Relaxed structures: Ir3Cr on amorphous HfO2

The learned potential PET-MAD made the oxide and the electrode by melting and quenching. DFT then relaxed the atoms toward forces of 0.1 eV/Å.

A periodic stack of oxide and electrode (Cr22Hf42Ir67O84), relaxed in r2SCAN:
215
Lattice="10.5 0 0 0 10.5 0 0 0 26.8789" pbc="T T T"
O 2.543 1.079 0.061
O 7.777 5.222 0.094
Hf 0.419 7.666 0.281
Hf 7.471 0.921 0.444
Hf 0.599 0.527 0.471
O 1.677 9.293 0.891
O 5.941 2.064 1.012
O 9.639 9.167 0.96
O 9.257 1.33 1.097
O 2.015 6.868 1.266
O 7.279 7.341 1.286
O 9.605 4.071 1.374
O 2.28 4.024 1.603
O 4.166 9.243 1.723
O 9.956 6.67 1.843
O 6.897 10.057 1.816
O 6.245 4.456 1.93
Hf 8.108 5.477 2.123
O 0.891 1.475 2.305
Hf 1.088 5.485 2.531
Hf 8.269 8.642 2.566
O 4.118 1.315 2.708
Hf 9.663 2.598 2.75
Hf 2.543 8.337 2.767
Hf 5.697 2.756 3.032
O 7.725 2.212 3.196
Hf 2.471 2.373 3.231
Hf 5.296 10.079 3.285
O 0.901 3.754 3.74
O 8.964 4.433 3.7
O 8.002 6.76 3.7
O 1.378 9.52 3.74
O 2.01 6.644 3.768
O 4.04 3.582 3.98
O 6.759 8.964 4.08
O 9.186 9.617 4.111
O 3.983 8.802 4.292
O 5.916 1.189 4.435
O 9.719 1.865 4.789
O 6.529 4.057 4.836
O 1.769 1.597 4.936
Hf 0.346 0.031 5.028
Hf 8.223 5.394 5.291
Hf 7.59 2.072 5.367
Hf 0.403 3.386 5.795
Hf 4.577 4.178 5.835
O 10.393 5.426 5.77
O 4.65 6.119 5.801
Hf 7.843 9.051 5.792
Hf 4.021 7.897 6.114
O 2.474 3.933 6.236
O 8.547 7.161 6.244
O 7.9 0.43 6.344
O 8.744 3.62 6.435
O 10.23 9.095 6.364
O 5.889 8.7 6.537
O 5.734 2.588 6.728
O 2.079 7.564 6.68
Hf 0.07 7.079 6.901
Ir 2.308 0.531 7.644
Cr 2.625 2.99 7.746
Cr 4.511 2.028 7.978
Ir 0.322 2.011 8.173
Ir 6.353 3.824 8.334
Ir 0.093 9.804 8.302
Cr 8.828 3.971 8.415
Ir 5.901 8.459 8.53
Ir 2.506 8.509 8.568
Ir 9.799 5.871 9.192
Ir 6.82 6.159 9.21
Ir 8.453 8.338 9.209
Ir 4.24 10.475 9.283
Cr 3.98 4.333 9.36
Ir 4.25 6.726 9.543
Ir 1.291 3.997 9.578
Ir 9.06 0.289 9.909
Cr 1.886 6.352 9.957
Cr 6.667 10.114 10.029
Ir 5.691 2.096 10.127
Cr 1.783 10.415 10.081
Ir 3.059 2.16 10.373
Ir 9.615 2.681 10.366
Ir 0.341 8.16 10.405
Ir 7.531 3.972 10.699
Ir 2.93 8.485 11.141
Ir 5.806 8.16 11.291
Ir 5.424 5.31 11.376
Ir 8.202 6.641 11.365
Ir 2.79 4.607 11.672
Ir 0.14 5.494 11.685
Ir 7.531 1.417 11.786
Ir 4.845 0.163 11.877
Ir 8.389 9.282 11.921
Cr 1.016 2.95 11.962
Ir 0.015 0.554 12.05
Cr 4.643 2.904 12.231
Ir 2.477 1.103 12.695
Cr 10.094 7.738 12.725
Ir 9.178 3.4 12.796
Ir 2.087 6.715 13.041
Ir 6.511 6.607 13.377
Ir 4.218 8.35 13.399
Ir 1.603 9.238 13.435
Ir 6.49 3.884 13.515
Cr 4.316 5.464 13.601
Cr 8.913 5.798 13.603
Ir 6.557 9.831 13.633
Cr 0.775 4.623 14.006
Ir 5.267 1.583 14.181
Ir 3.06 3.256 14.198
Ir 0.608 2.084 14.348
Ir 7.861 1.706 14.385
Ir 9.622 10.241 14.394
Ir 8.34 8.006 14.538
Ir 0.363 7.129 14.97
Ir 2.731 0.467 15.197
Ir 9.154 3.806 15.343
Cr 5.045 4.334 15.487
Ir 2.615 5.595 15.452
Ir 4.853 6.934 15.507
Cr 2.72 8.299 15.553
Ir 4.878 9.604 15.641
Ir 7.347 5.719 15.678
Ir 7.543 10.148 16.12
Cr 0.691 10.15 16.108
Cr 9.42 1.392 16.357
Ir 4.24 2.177 16.501
Ir 0.98 3.865 16.451
Cr 6.781 2.074 16.559
Cr 9.037 8.22 16.877
Ir 9.71 5.841 16.989
Ir 1.664 1.58 17.421
Ir 0.871 8.121 17.518
Ir 7.754 3.927 17.618
Ir 5.54 5.451 17.637
Ir 3.057 9.703 17.617
Ir 3.243 6.99 17.65
Ir 5.64 8.186 17.678
Ir 3.284 4.207 17.823
Ir 5.541 0.344 17.96
Cr 7.641 6.65 18.025
Ir 10.255 0.046 18.321
Cr 7.929 1.242 18.392
Ir 10.087 2.752 18.439
Ir 1.179 5.486 18.522
Ir 7.816 9.228 18.577
Ir 5.468 2.948 18.668
Cr 3.448 1.527 18.877
O 7.667 6.206 19.795
O 0.338 6.225 20.295
Hf 0.263 8.246 20.288
O 7.715 1.213 20.436
O 2.517 2.571 20.354
O 9.444 3.54 20.368
O 8.667 8.674 20.438
O 3.686 0.323 20.627
O 6.032 3.553 20.645
O 10.411 10.495 20.695
Hf 7.801 4.444 20.822
Hf 5.697 1.088 20.954
Hf 0.748 4.185 20.991
O 4.946 7.122 21.04
Hf 6.858 7.68 20.989
O 5.89 9.567 20.986
Hf 4.044 3.766 21.052
O 1.981 8.956 21.05
Hf 1.694 0.815 21.196
O 2.585 5.037 21.403
Hf 3.973 8.788 21.417
Hf 8.603 10.423 21.692
O 0.839 2.427 22.163
O 7.662 6.148 22.225
O 4.427 2.195 22.343
O 10.331 8.381 22.578
O 7.516 3.666 22.716
O 7.664 8.801 22.739
O 0.422 5.116 22.821
O 6.725 0.744 22.862
O 4.471 4.792 23.047
O 1.828 0.289 23.145
O 9.339 0.905 23.267
O 2.578 7.338 23.281
O 4.477 9.091 23.317
Hf 2.27 5.313 23.389
Hf 6.375 5.15 23.683
Hf 8.924 7.394 23.735
O 5.974 7.172 23.93
Hf 1.279 8.978 23.969
Hf 7.811 2.121 24.107
Hf 0.58 1.838 24.159
Hf 6.293 9.543 24.233
O 2.308 3.194 24.34
Hf 4.224 2.345 24.429
O 9.536 3.152 24.381
O 6.038 3.213 24.65
O 8.267 5.742 24.755
Hf 4.086 7.306 24.783
O 0.026 7.771 25.1
O 4.616 0.554 25.173
O 7.926 8.405 25.184
O 0.493 0.066 25.298
O 2.895 5.706 25.323
O 7.314 0.44 25.392
O 2.71 8.701 25.48
O 5.536 5.635 25.758
O 5.328 8.531 25.997
Hf 9.447 4.223 26.138
Hf 6.945 7.031 26.24
O 0.58 2.696 26.27
O 7.827 2.792 26.251
O 4.119 3.369 26.279
O 0.529 5.415 26.42
Hf 2.185 4.027 26.481
Hf 6.072 3.837 26.817
Hf 3.617 9.98 26.77

A periodic stack of oxide and electrode (Cr22Hf42Ir67O84), relaxed in r2SCAN:
215
Lattice="10.5 0 0 0 10.5 0 0 0 26.7067" pbc="T T T"
O 6.074 5.079 0
O 6.636 0.999 0.057
Hf 2.505 2.127 0.087
Hf 8.073 5.649 0.163
O 3.806 3.764 0.327
O 1.241 6.122 0.376
Hf 6.159 3.007 0.749
O 8.12 3.65 0.759
Hf 5.13 10.481 0.947
Hf 5.474 7.025 1.1
O 1.271 8.581 1.114
O 3.989 8.755 1.132
O 6.633 8.954 1.139
O 1.933 0.704 1.419
O 3.587 6.316 1.439
O 9.321 8.328 1.441
O 9.579 5.616 1.475
Hf 10.446 10.165 1.592
Hf 10.257 3.704 1.736
O 4.692 1.806 1.793
O 1.846 3.193 1.904
O 7.234 6.397 2.035
O 10.105 1.744 2.199
Hf 0.361 7.034 2.188
O 5.448 4.364 2.297
Hf 3.417 4.548 2.384
O 6.994 2.35 2.754
O 8.575 10.281 2.758
Hf 7.7 8.424 2.881
O 5.409 10.212 2.983
O 0.845 5.143 3.221
O 5.394 7.661 3.244
Hf 1.894 1.514 3.346
Hf 3.766 8.889 3.348
Hf 7.042 4.489 3.538
O 0.754 10.237 3.49
O 8.991 3.729 3.614
O 1.959 7.761 3.655
Hf 8.746 1.487 3.822
Hf 5.336 1.614 3.803
O 3.488 2.862 3.891
O 9.483 7.615 3.929
O 3.721 5.518 4.142
O 3.391 0.31 4.221
O 0.539 2.337 4.59
O 5.848 3.549 4.834
O 7.167 6.07 4.797
O 7.254 8.74 4.831
O 7.012 1.066 4.947
Hf 0.265 4.247 4.978
Hf 0.248 9.24 5.18
O 9.366 0.296 5.362
Hf 2.525 6.682 5.389
O 3.908 8.281 5.353
Hf 5.767 7.368 5.559
Hf 4.012 3.948 5.675
O 2.031 4.665 5.795
O 0.574 7.092 5.843
Hf 8.819 6.852 5.888
O 9.348 4.989 6.096
O 1.741 9.844 6.162
Hf 7.618 10.124 6.336
O 3.778 2.037 6.477
O 4.648 5.796 6.505
Hf 3.567 0.006 6.619
O 5.525 9.972 6.561
O 9.328 8.742 6.688
O 7.107 7.548 7.008
Ir 1.278 6.862 7.909
Cr 4.077 2.607 8.297
Cr 4.799 4.977 8.258
Ir 5.958 0.448 8.457
Cr 9.782 8.504 8.529
Ir 8.652 2.133 8.601
Ir 0.003 4.906 8.883
Ir 0.72 2.501 8.969
Ir 6.32 3.177 9.013
Ir 7.258 8.508 9.009
Ir 2.691 4.605 9.249
Ir 3.384 0.109 9.281
Ir 1.628 8.868 9.289
Ir 10.227 0.205 9.361
Ir 6.404 6.064 9.513
Ir 3.537 7.108 9.628
Cr 8.446 4.308 9.841
Ir 8.911 6.749 9.895
Ir 7.772 0.379 10.348
Cr 1.165 6.576 10.39
Ir 2.86 2.296 10.454
Ir 5.19 9.32 10.517
Ir 5.303 1.452 10.728
Cr 9.595 2.089 10.941
Ir 4.913 4.272 11.021
Cr 1.42 0.263 11.146
Ir 0.936 3.883 11.137
Ir 10.362 8.677 11.168
Ir 7.277 2.85 11.56
Ir 5.249 6.988 11.618
Ir 7.671 8.556 11.651
Ir 2.72 8.576 11.843
Ir 7.423 5.467 11.886
Ir 2.922 5.795 11.887
Ir 10.06 6.187 12.227
Ir 3.558 0.535 12.435
Ir 9.141 0.179 12.647
Cr 6.663 0.441 12.594
Cr 3.133 3.428 12.675
Ir 9.376 3.78 12.767
Ir 0.91 2.041 13.126
Ir 5.544 8.991 13.3
Ir 5.255 2.526 13.406
Cr 9.477 8.193 13.388
Ir 5.168 5.222 13.534
Ir 1.104 9.896 13.547
Ir 1.264 4.612 13.658
Ir 1.414 7.275 13.833
Ir 7.267 7.085 13.979
Ir 7.856 2.029 14.189
Cr 7.469 4.499 14.283
Ir 3.32 8.94 14.518
Cr 3.181 1.196 14.684
Ir 7.829 9.524 14.795
Ir 9.652 6.082 14.967
Ir 5.687 0.605 15.068
Ir 3.495 3.893 15.143
Ir 9.952 0.794 15.152
Cr 9.82 3.385 15.154
Cr 3.713 6.608 15.214
Cr 5.72 8.308 15.712
Ir 10.234 8.62 15.665
Ir 1.47 2.318 15.866
Ir 5.915 5.88 15.934
Ir 6.196 3.081 15.959
Ir 1.608 5.625 15.965
Cr 1.59 10.306 16.21
Ir 8.16 4.7 16.648
Ir 7.997 7.404 16.605
Cr 2.094 7.968 16.596
Cr 4.11 2.001 16.745
Ir 4.069 9.98 16.83
Cr 8.505 2.279 16.933
Ir 8.68 10.1 17.236
Ir 0.046 3.947 17.459
Ir 6.315 0.898 17.594
Ir 10.456 6.777 17.577
Ir 4.269 7.13 17.618
Ir 4.529 4.413 17.68
Ir 0.243 1.307 17.892
Ir 6.331 8.937 17.968
Cr 0.53 9.325 17.991
Ir 2.392 2.952 18.189
Ir 2.267 5.441 18.348
Ir 6.698 3.285 18.461
Cr 2.497 0.03 18.686
Ir 2.161 7.908 19.062
Ir 8.423 1.371 19.173
Cr 4.089 9.27 19.237
O 9.737 6.345 19.441
Hf 7.729 6.213 19.689
O 7.455 8.222 19.768
O 6.668 4.5 20.053
O 2.641 0.984 20.255
Hf 0.925 2.163 20.491
O 4.861 9.941 20.811
O 9.458 1.877 20.962
O 1.084 4.08 20.984
Hf 0.384 6.076 21.114
O 6.174 6.632 21.203
Hf 6.435 8.715 21.377
O 4.236 3.316 21.591
O 8.847 5.655 21.569
Hf 4.124 1.284 21.666
O 8.075 10.087 21.782
Hf 5.796 4.755 21.922
O 2.349 6.133 21.91
O 2.186 9.454 22.289
O 2.009 2.037 22.424
O 7.298 3.508 22.418
O 0.114 7.687 22.365
Hf 8.08 1.564 22.462
O 6.055 1.222 22.597
Hf 2.46 4.136 22.65
O 4.665 8.026 23.002
Hf 2.682 7.743 23.101
O 7.451 8.104 23.08
Hf 9.325 8.996 23.08
Hf 8.683 4.76 23.34
O 0.416 4.912 23.302
O 4.248 5.058 23.353
O 10.342 0.287 23.545
O 3.905 0.799 23.603
Hf 1.979 0.192 23.792
O 9.265 2.852 23.784
O 6.736 5.569 23.821
Hf 6.045 7.467 24.356
O 7.897 0.751 24.475
Hf 5.677 0.998 24.665
O 2.065 6.572 24.748
O 2.507 3.847 24.801
O 2.412 9.027 24.919
O 9.204 8.68 24.999
Hf 9.841 1.547 25.164
O 9.267 5.429 25.249
O 6 9.486 25.193
O 5.674 2.978 25.267
Hf 4.516 4.665 25.313
Hf 0.822 5.064 25.308
O 1.321 1.247 25.418
O 4.516 6.847 25.77
O 7.174 7.343 26.123
O 4.022 0.92 26.159
Hf 7.861 9.485 26.17
O 0.265 3.3 26.449
Hf 2.552 7.644 26.506
O 9.383 0.319 26.699

A periodic stack of oxide and electrode (Cr22Hf42Ir67O84), relaxed in r2SCAN:
215
Lattice="10.5 0 0 0 10.5 0 0 0 26.5644" pbc="T T T"
O 2.599 7.892 0.285
Hf 4.798 5.5 0.408
Hf 0.952 0.971 0.583
Hf 7.858 3.627 0.743
O 7.23 9.154 0.746
O 9.21 0.741 0.786
O 6.86 5.367 0.943
O 9.138 7.367 0.852
Hf 3.729 2.646 0.976
O 5.219 1.033 1.09
O 0.397 9.412 1.193
O 1.681 3.095 1.37
Hf 0.823 7.319 1.399
O 5.123 7.272 1.398
O 2.562 0.12 1.558
Hf 3.825 9.081 1.57
Hf 7.158 7.317 1.68
O 4.13 4.51 2.015
O 9.46 3.382 2.1
O 7.165 2.407 2.202
O 0.524 1.304 2.681
Hf 8.933 1.326 2.747
O 0.859 5.774 2.754
O 2.418 8.089 2.879
O 3.929 2.204 2.978
O 7.412 0.059 3.095
Hf 5.748 1.218 3.119
O 10.361 8.069 3.182
O 4.665 9.816 3.272
Hf 0.627 3.571 3.422
O 6.929 8.095 3.448
Hf 0.946 9.877 3.371
O 7.684 5.721 3.607
Hf 4.215 3.946 4.042
O 9.656 10.3 4.198
O 2.313 4.48 4.259
Hf 2.459 6.548 4.303
O 6.039 3.089 4.425
Hf 9.758 6.64 4.398
O 4.664 5.912 4.475
O 8.83 2.235 4.588
O 9.833 4.594 4.611
Hf 7.864 3.996 4.818
O 2.313 10.441 4.776
Hf 7.738 9.619 4.884
Hf 6.48 6.808 5.009
O 5.941 0.547 5.123
O 0.814 2.435 5.225
Hf 4.233 9.563 5.255
O 0.911 6.776 5.433
O 8.495 7.797 5.404
O 3.263 7.861 5.665
O 3.855 2.817 5.8
O 5.972 8.572 5.786
O 7.453 5.449 6.188
Hf 2.223 1.511 6.283
Hf 9.566 1.733 6.489
Hf 5.561 1.983 6.499
O 8.286 0.143 6.585
O 7.487 2.791 6.597
O 3.998 0.397 6.762
O 0.604 0.513 6.999
Ir 2.497 7.915 7.596
Ir 8.153 5.745 8.15
Ir 10.109 8.041 8.332
Ir 7.912 9.816 8.43
Ir 7.031 3.432 8.602
Ir 9.658 3.383 8.71
Ir 3.994 9.873 8.654
Ir 1.252 9.97 8.715
Ir 2.075 2.745 8.84
Ir 2.73 5.415 8.777
Ir 0.182 5.651 8.796
Ir 5.742 1.202 9.105
Ir 5.467 5.467 9.228
Cr 4.158 7.455 9.237
Cr 4.251 3.365 9.323
Ir 8.061 7.652 9.844
Cr 6.14 9.173 9.827
Ir 0.234 1.444 10.016
Ir 1.585 7.694 10.066
Cr 9.626 9.764 10.067
Cr 3.373 1.099 10.239
Ir 8.154 1.493 10.201
Ir 7.607 4.981 10.63
Ir 1.478 4.478 10.839
Cr 6 3 10.859
Cr 3.552 6.042 11.037
Ir 9.946 6.048 11.237
Ir 3.879 8.92 11.224
Ir 5.888 6.982 11.297
Ir 9.681 3.32 11.473
Ir 1.534 10.143 11.46
Ir 5.884 0.463 11.581
Ir 3.735 3.504 11.73
Cr 1.568 2.178 11.979
Ir 7.467 8.975 12.007
Ir 9.964 8.525 12.064
Ir 9.615 0.77 12.434
Cr 7.634 2.509 12.517
Ir 2.019 7.803 12.71
Ir 3.563 0.743 12.798
Ir 5.77 4.801 12.936
Ir 8.467 4.96 13.088
Ir 2.261 5.267 13.174
Cr 4.277 6.915 13.332
Cr 5.335 9.095 13.28
Ir 5.363 2.303 13.537
Ir 7.265 0.41 13.838
Ir 10.443 6.519 13.796
Ir 6.819 6.996 13.904
Ir 1.288 0.785 14.021
Cr 9.772 2.858 14.017
Cr 0.522 8.986 14.248
Ir 2.8 2.942 14.413
Ir 8.616 8.785 14.441
Cr 3.042 9.389 14.465
Ir 7.313 3.387 14.835
Ir 5.081 0.089 15.207
Ir 0.768 4.498 15.211
Ir 3.873 5.225 15.232
Ir 9.515 0.657 15.313
Ir 2.194 7.301 15.384
Ir 8.635 5.537 15.63
Ir 5.09 7.789 15.615
Cr 6.172 5.343 15.838
Cr 0.883 2.136 16.038
Ir 5.01 2.948 16.067
Ir 10.122 7.658 16.197
Ir 7.223 1.312 16.351
Ir 3.046 1.164 16.487
Cr 7.403 7.592 16.462
Ir 1.097 9.838 16.526
Ir 9.287 3.205 16.723
Cr 2.469 3.682 16.915
Ir 3.489 9.16 17.05
Ir 8.451 9.559 17.164
Cr 3.668 6.534 17.291
Cr 10.443 5.459 17.429
Ir 5.888 10.097 17.712
Ir 7.119 5.729 18.031
Ir 1.506 7.462 17.958
Ir 10.289 0.888 18.066
Cr 4.793 1.537 18.094
Ir 6.785 3.101 18.115
Ir 4.48 4.555 18.102
Ir 5.432 7.652 18.333
Ir 0.726 3.233 18.402
Cr 8.082 1.094 18.652
Ir 9.341 7.239 18.65
Ir 9.037 4.623 19.15
O 0.752 0.356 19.835
O 4.156 1.649 19.81
Hf 2.102 5.155 19.858
O 1.971 7.142 19.989
O 3.964 4.577 20.105
Hf 0.751 8.827 20.173
O 1.438 3.086 20.431
O 7.885 1.099 20.466
O 5.093 7.698 20.463
O 9.102 8.827 20.491
Hf 5.579 5.648 20.582
Hf 2.395 1.219 20.767
Hf 5.925 1.724 20.991
O 6.377 3.714 21.068
O 2.533 9.63 21.103
O 9.611 4.643 21.213
O 6.176 10.172 21.488
Hf 9.109 6.87 21.592
Hf 4.473 9.189 21.665
O 7.238 5.968 21.779
Hf 8.187 9.938 21.801
O 2.01 5.113 21.955
O 4.105 0.905 22.135
O 0.305 8.009 22.09
Hf 0.664 3.616 22.37
Hf 7.92 4.014 22.419
O 4.708 5.83 22.498
O 1.689 1.813 22.647
O 7.792 8.162 22.677
O 6.926 2.146 22.901
O 9.728 -0.001 23.004
O 9.45 2.848 23.226
O 9.272 5.793 23.39
O 4.959 8.422 23.421
Hf 6.34 6.799 23.593
Hf 3.106 5.316 23.736
O 4.027 3.305 23.821
Hf 0.656 9.112 23.758
Hf 3.21 1.373 24.027
O 6.81 4.663 23.988
O 2.192 7.147 24.018
O 2.57 9.841 24.131
O 1.352 4.193 24.189
Hf 5.893 2.937 24.529
O 5.13 1.023 24.73
Hf 9.254 1.393 24.687
O 4.636 6.4 25.044
O 10.043 8.12 25.02
Hf 3.539 8.204 25.031
O 7.976 10.281 25.077
Hf 9.197 6.273 25.335
O 7.36 7.043 25.282
O 0.194 10.481 25.364
O 7.535 2.236 25.724
O 0.097 2.369 25.819
O 2.674 1.711 25.968
O 9.228 4.443 26.1
O 3.049 4.636 26.148
Hf 6.256 0.116 26.18
Hf 1.039 4.131 26.213
O 4.724 9.333 26.261
O 0.605 6.063 26.397
O 5.402 3.515 26.47
Hf 9.158 9.313 26.537

A periodic stack of oxide and electrode (Cr22Hf42Ir67O84), relaxed in r2SCAN:
215
Lattice="10.5 0 0 0 10.5 0 0 0 26.4145" pbc="T T T"
Hf 6.079 1.889 0.069
Hf 8.731 4.854 0.114
Hf 3.692 9.491 0.096
Hf 9.098 9.368 0.237
Hf 6.047 6.977 0.42
O 2.406 0.553 0.868
O 7.338 8.697 0.945
O 4.947 0.452 1.035
O 10.232 7.863 1.056
O 1.974 5.707 1.156
O 2.244 8.309 1.231
O 7.518 0.981 1.276
O 5.533 3.306 1.318
O 7.47 5.821 1.478
O 4.547 5.799 1.555
O 4.788 8.355 1.606
O 2.962 3.276 1.714
O 9.944 5.029 1.679
O 0.332 2.427 1.783
O 9.926 10.231 1.882
Hf 6.336 9.89 2.403
Hf 1.165 4.247 2.462
Hf 3.298 7.096 2.504
Hf 9.027 1.588 2.59
Hf 3.217 1.16 2.725
O 8.195 3.333 2.831
Hf 0.426 8.639 2.813
Hf 4.821 4.179 2.898
Hf 8.426 5.305 3.25
O 1.92 10.122 3.394
O 9.446 7.237 3.494
O 2.879 5.035 3.598
O 4.648 10.448 3.576
O 7.762 0.348 3.691
O 1.62 7.216 3.67
O 6.295 5.178 3.828
O 4.455 2.601 4.015
O 6.433 8.641 3.976
O 10.341 4.361 4.123
O 2.079 2.008 4.207
O 4.056 7.469 4.438
O 10.045 1.405 4.559
O 10.248 9.385 4.745
Hf 1.31 0.227 5.236
Hf 5.041 9.216 5.242
O 8.175 5.922 5.295
Hf 2.561 6.284 5.387
Hf 8.471 0.211 5.524
Hf 9.507 7.442 5.479
Hf 3.18 3.128 5.594
Hf 10.224 3.189 5.739
O 4.239 4.934 5.728
Hf 6.104 5.834 5.749
O 8.285 2.276 6.012
O 1.621 4.471 6.029
O 3.119 10.021 6.014
O 6.389 0.248 6.092
O 0.889 7.16 6.128
O 8.272 8.792 6.293
O 1.265 1.972 6.497
O 5.622 7.641 6.678
O 4.36 2.113 6.773
O 6.606 4.295 6.843
Hf 6.414 2.285 6.9
Ir 3.708 7.339 7.919
Cr 3.035 9.908 7.909
Ir 0.707 4.723 8.017
Cr 0.933 7.246 7.989
Cr 8.875 8.732 8.052
Ir 0.497 9.796 8.217
Cr 0.702 1.85 8.319
Ir 6.411 10.387 8.305
Cr 6.407 7.603 8.498
Ir 9.075 6.416 8.577
Ir 8.933 0.782 8.829
Ir 9.201 3.349 8.794
Ir 6.84 5.059 8.758
Ir 4.28 1.539 8.869
Ir 4.279 4.205 9.322
Ir 6.827 2.399 9.492
Cr 2.15 8.514 9.505
Ir 2.414 5.99 9.724
Ir 4.58 9.139 9.702
Ir 2.001 3.256 9.773
Cr 5.085 6.521 9.874
Ir 2.046 0.565 10.062
Ir 7.761 9.137 10.06
Ir 10.484 4.872 10.469
Ir 10.224 7.577 10.562
Cr 5.795 0.554 10.719
Cr 10.137 10.023 10.695
Ir 10.421 2.025 10.932
Cr 8.322 3.688 11.053
Ir 5.904 4.39 11.149
Ir 7.511 6.649 11.071
Ir 4.083 2.348 11.311
Ir 8.156 0.802 11.475
Ir 3.625 7.539 11.609
Ir 1.565 9.182 11.939
Ir 6.03 8.668 12.017
Ir 3.321 4.853 12.111
Cr 1.387 6.473 12.14
Ir 3.906 10.213 12.08
Cr 8.737 8.906 12.351
Cr 9.603 6.118 12.568
Ir 2.008 1.553 12.727
Ir 6.524 2.392 12.749
Cr 5.389 6.305 12.667
Ir 0.71 3.937 12.764
Cr 9.105 2.718 12.948
Ir 7.577 4.773 13.117
Ir 10.192 0.347 13.169
Ir 6.797 0.036 13.724
Ir 7.42 7.255 13.793
Ir 0.179 8.139 13.818
Ir 5.087 4.128 13.997
Ir 4.316 1.452 14.056
Ir 2.748 7.647 14.088
Cr 4.676 9.159 14.258
Cr 2.441 10.162 14.283
Ir 0.94 5.779 14.496
Ir 2.578 3.673 14.572
Ir 9.452 4.075 14.956
Ir 8.783 9.359 14.989
Ir 8.713 1.461 15.059
Ir 5.106 6.575 15.102
Cr 9.245 6.606 15.234
Ir 0.924 1.71 15.274
Ir 6.331 2.297 15.521
Cr 7.097 4.832 15.494
Ir 6.496 8.655 15.874
Cr 4.847 0.081 16.14
Ir 1.152 8.194 16.271
Ir 2.705 5.948 16.402
Ir 3.672 2.208 16.572
Cr 0.972 4.03 16.556
Ir 4.862 4.457 16.576
Ir 3.885 8.375 16.708
Ir 2.466 10.441 16.68
Ir 10.26 10.461 16.95
Ir 9.46 2.647 17.21
Ir 9.09 7.992 17.223
Ir 7.777 10.381 17.258
Ir 9.201 5.404 17.372
Ir 6.771 6.316 17.4
Ir 7.154 3.651 17.628
Ir 1.341 1.989 17.904
Ir 6.011 1.333 17.985
Cr 0.729 6.544 17.975
Ir 2.882 4.197 18.282
Ir 4.278 6.493 18.42
Ir 6.115 8.65 18.405
Ir 0.367 4.315 18.948
Hf 0.986 9.74 19.279
O 0.757 7.704 19.475
O 1.34 1.247 19.941
O 5.31 1.276 19.882
O 3.045 9.746 20
O 3.335 3.326 20.139
Hf 6.919 6.144 20.056
Hf 4.493 8.345 20.533
O 9.858 10.163 20.509
Hf 3.359 1.333 20.55
O 8.88 5.888 20.563
O 4.838 6.267 20.568
O 6.655 8.266 20.607
O 6.835 4.178 20.716
O 0.051 3.57 20.757
O 8.444 2.123 20.923
Hf 0.451 6.913 21.329
Hf 10.306 1.576 21.396
Hf 6.422 2.127 21.386
O 2.256 6.16 21.529
Hf 3.535 4.742 21.574
Hf 8.737 4.205 21.729
Hf 8.29 9.555 21.785
O 9.318 7.903 22.138
O 6.609 0.201 22.15
O 4.51 2.15 22.223
O 1.31 8.546 22.189
O 2.332 0.87 22.276
O 4.288 9.035 22.545
O 9.251 0.477 22.931
O 4.928 4.908 22.928
O 10.322 5.604 22.859
O 2.312 3.689 22.974
O 9.971 2.931 23.071
O 7.73 5.473 23.069
O 7.256 2.943 23.151
Hf 2.413 9.594 23.354
O 7.463 8.595 23.6
Hf 3.215 2.065 23.926
Hf 8.847 7.016 23.911
Hf 5.828 9.749 23.901
Hf 0.78 4.352 24.214
Hf 6.275 4.595 24.238
Hf 8.687 1.882 24.394
O 1.636 0.788 24.589
O 4.097 0.197 24.665
O 6.928 0.732 24.908
O 4.731 2.986 25.127
O 2.188 5.643 25.09
O 9.962 8.336 25.077
O 2.342 8.569 25.138
O 10.102 5.811 25.362
O 7.518 6.253 25.428
O 2.14 3.105 25.518
O 10.053 3.229 25.547
O 5.285 8.507 25.499
O 5.075 5.578 25.621
O 7.494 3.358 25.726
O 9.656 0.677 25.807
Hf 1.128 7.201 26.095
Hf 0.931 1.602 26.321
Hf 3.471 4.542 26.368
